Relaxed crystal structures

AgRuPO5 (I4/mmm), relaxed in r2SCAN+rVV10:
{"group": "I4/mmm", "cell": {"a": 4.815, "c": 15.004}, "sites": [["Ag", "4d", 0, 0.5, 0.25], ["Ru", "4c", 0, 0.5, 0], ["P", "4e", 0, 0, 0.1127], ["O", "4e", 0, 0, 0.2154], ["O", "16m", 0.2343, 0.2343, 0.0804]]}

AgRuPO5 (C2/c), relaxed in r2SCAN+rVV10:
{"group": "C2/c", "cell": {"a": 6.617, "b": 8.606, "c": 7.074, "beta": 114.88}, "sites": [["Ag", "4e", 0, 0.17, 0.25], ["Ru", "4b", 0.5, 0, 0.5], ["P", "4e", 0, 0.1849, 0.75], ["O", "4e", 0.5, 0.0639, 0.75], ["O", "8f", 0.1782, 0.0789, 0.9095], ["O", "8f", 0.3914, 0.213, 0.363]]}

AgRuPO5 (Pnna), relaxed in r2SCAN+rVV10:
{"group": "Pnna", "cell": {"a": 12.4, "b": 10.526, "c": 6.209}, "sites": [["Ag", "8e", 0.1516, 0.1465, 0.4248], ["Ru", "4a", 0, 0, 0], ["Ru", "4d", 0.8819, 0.25, 0.25], ["P", "4c", 0.25, 0, 0.9021], ["P", "4d", 0.4359, 0.25, 0.25], ["O", "8e", 0.0065, 0.6284, 0.7271], ["O", "8e", 0.0127, 0.1368, 0.7838], ["O", "8e", 0.1413, 0.7245, 0.0623], ["O", "8e", 0.1552, 0.0138, 0.061], ["O", "8e", 0.2412, 0.6171, 0.745]]}

AgRuPO5 (Pmc21), relaxed in r2SCAN+rVV10:
{"group": "Pmc2_1", "cell": {"a": 5.598, "b": 8.626, "c": 7.619}, "sites": [["Ag", "2b", 0.5, 0.5945, 0.617], ["Ag", "2a", 0, 0.8919, 0.483], ["Ru", "4c", 0.228, 0.7553, 0.0454], ["P", "2a", 0, 0.5366, 0.3825], ["P", "2b", 0.5, 0.9591, 0.7165], ["O", "2a", 0, 0.637, 0.2065], ["O", "2b", 0.5, 0.863, 0.8978], ["O", "2a", 0, 0.6458, 0.5359], ["O", "2b", 0.5, 0.8443, 0.5677], ["O", "4c", 0.2245, 0.4326, 0.3763], ["O", "4c", 0.2714, 0.0613, 0.718], ["O", "2a", 0, 0.8621, 0.9061], ["O", "2b", 0.5, 0.6638, 0.1482]]}

AgRuPO5 (Pnma), relaxed in r2SCAN+rVV10:
{"group": "Pnma", "cell": {"a": 7.257, "b": 6.47, "c": 8.089}, "sites": [["Ag", "4b", 0.5, 0, 0], ["Ru", "4c", 0.1501, 0.25, 0.2169], ["P", "4c", 0.8842, 0.25, 0.8953], ["O", "4c", 0.4066, 0.25, 0.1919], ["O", "4c", 0.7288, 0.25, 1.0267], ["O", "4c", 0.074, 0.25, 0.9804], ["O", "8d", 0.14, 0.5645, 0.2223]]}

AgRuPO5 (C2/m), relaxed in r2SCAN+rVV10:
{"group": "C2/m", "cell": {"a": 9.451, "b": 5.392, "c": 8.817, "beta": 126.03}, "sites": [["Ag", "4i", 0.6148, 0, 0.3821], ["Ru", "4i", 0.1488, 0, 0.1341], ["P", "4i", 0.1208, 0, 0.7632], ["O", "4g", 0, 0.2687, 0], ["O", "4i", 0.234, 0, 0.9777], ["O", "4i", 0.922, 0, 0.6814], ["O", "8j", 0.1591, 0.2352, 0.6918]]}

AgTiO(PO4) (C2/c), no spin, relaxed in r2SCAN+rVV10:
{"group": "C2/c", "cell": {"a": 6.674, "b": 8.617, "c": 7.099, "beta": 115.5}, "sites": [["Ag", "4e", 0, 0.1715, 0.25], ["Ti", "4b", 0.5, 0, 0.5], ["P", "4e", 0, 0.1823, 0.75], ["O", "4e", 0.5, 0.0641, 0.75], ["O", "8f", 0.1854, 0.0757, 0.9007], ["O", "8f", 0.4104, 0.2149, 0.3749]]}

AgTiO(PO4) (Pnna), no spin, relaxed in r2SCAN+rVV10:
{"group": "Pnna", "cell": {"a": 12.452, "b": 10.613, "c": 6.211}, "sites": [["Ag", "8e", 0.1328, 0.1153, 0.4562], ["Ti", "4a", 0, 0, 0], ["Ti", "4d", 0.8828, 0.25, 0.25], ["P", "4c", 0.25, 0, 0.8929], ["P", "4d", 0.4321, 0.25, 0.25], ["O", "8e", 0.0176, 0.6231, 0.7222], ["O", "8e", 0.0058, 0.1343, 0.7778], ["O", "8e", 0.1416, 0.7316, 0.0564], ["O", "8e", 0.1531, 0.0123, 0.0448], ["O", "8e", 0.2426, 0.6169, 0.7524]]}

AgRuPO5 (C2/c), relaxed in HSE06+D3:
{"group": "C2/c", "cell": {"a": 6.629, "b": 8.601, "c": 7.057, "beta": 115.32}, "sites": [["Ag", "4e", 0, 0.1679, 0.25], ["Ru", "4b", 0.5, 0, 0.5], ["P", "4e", 0, 0.1856, 0.75], ["O", "4e", 0.5, 0.0623, 0.75], ["O", "8f", 0.1811, 0.0795, 0.9061], ["O", "8f", 0.3975, 0.2124, 0.3667]]}

AgRuPO5 (Pnna), relaxed in HSE06+D3:
{"group": "Pnna", "cell": {"a": 12.392, "b": 10.492, "c": 6.208}, "sites": [["Ag", "8e", 0.1451, 0.1306, 0.4399], ["Ru", "4a", 0, 0, 0], ["Ru", "4d", 0.8807, 0.25, 0.25], ["P", "4c", 0.25, 0, 0.906], ["P", "4d", 0.4353, 0.25, 0.25], ["O", "8e", 0.0093, 0.6269, 0.7281], ["O", "8e", 0.0121, 0.1372, 0.7877], ["O", "8e", 0.1399, 0.723, 0.0616], ["O", "8e", 0.1546, 0.0135, 0.0622], ["O", "8e", 0.2409, 0.6167, 0.7413]]}

AgRuPO5 (P212121), relaxed in r2SCAN+rVV10:
{"group": "P2_12_12_1", "cell": {"a": 4.881, "b": 8.306, "c": 9.131}, "sites": [["Ag", "4a", 0.0353, 0.1793, 0.4551], ["Ru", "4a", 0.1261, 0.1478, 0.0866], ["P", "4a", 0.1039, 0.5393, 0.7287], ["O", "4a", 0.0358, 0.4984, 0.5662], ["O", "4a", 0.0685, 0.828, 0.4753], ["O", "4a", 0.1578, 0.046, 0.6756], ["O", "4a", 0.1938, 0.5927, 0.2726], ["O", "4a", 0.2276, 0.7104, 0.7489]]}

AgRuPO5 (P212121), relaxed in HSE06+D3:
{"group": "P2_12_12_1", "cell": {"a": 4.862, "b": 8.343, "c": 9.107}, "sites": [["Ag", "4a", 0.0355, 0.176, 0.4518], ["Ru", "4a", 0.1289, 0.1458, 0.0863], ["P", "4a", 0.1059, 0.5421, 0.729], ["O", "4a", 0.0324, 0.5001, 0.5681], ["O", "4a", 0.0736, 0.8249, 0.4729], ["O", "4a", 0.1509, 0.0456, 0.6715], ["O", "4a", 0.1854, 0.5856, 0.2727], ["O", "4a", 0.2243, 0.7132, 0.7467]]}
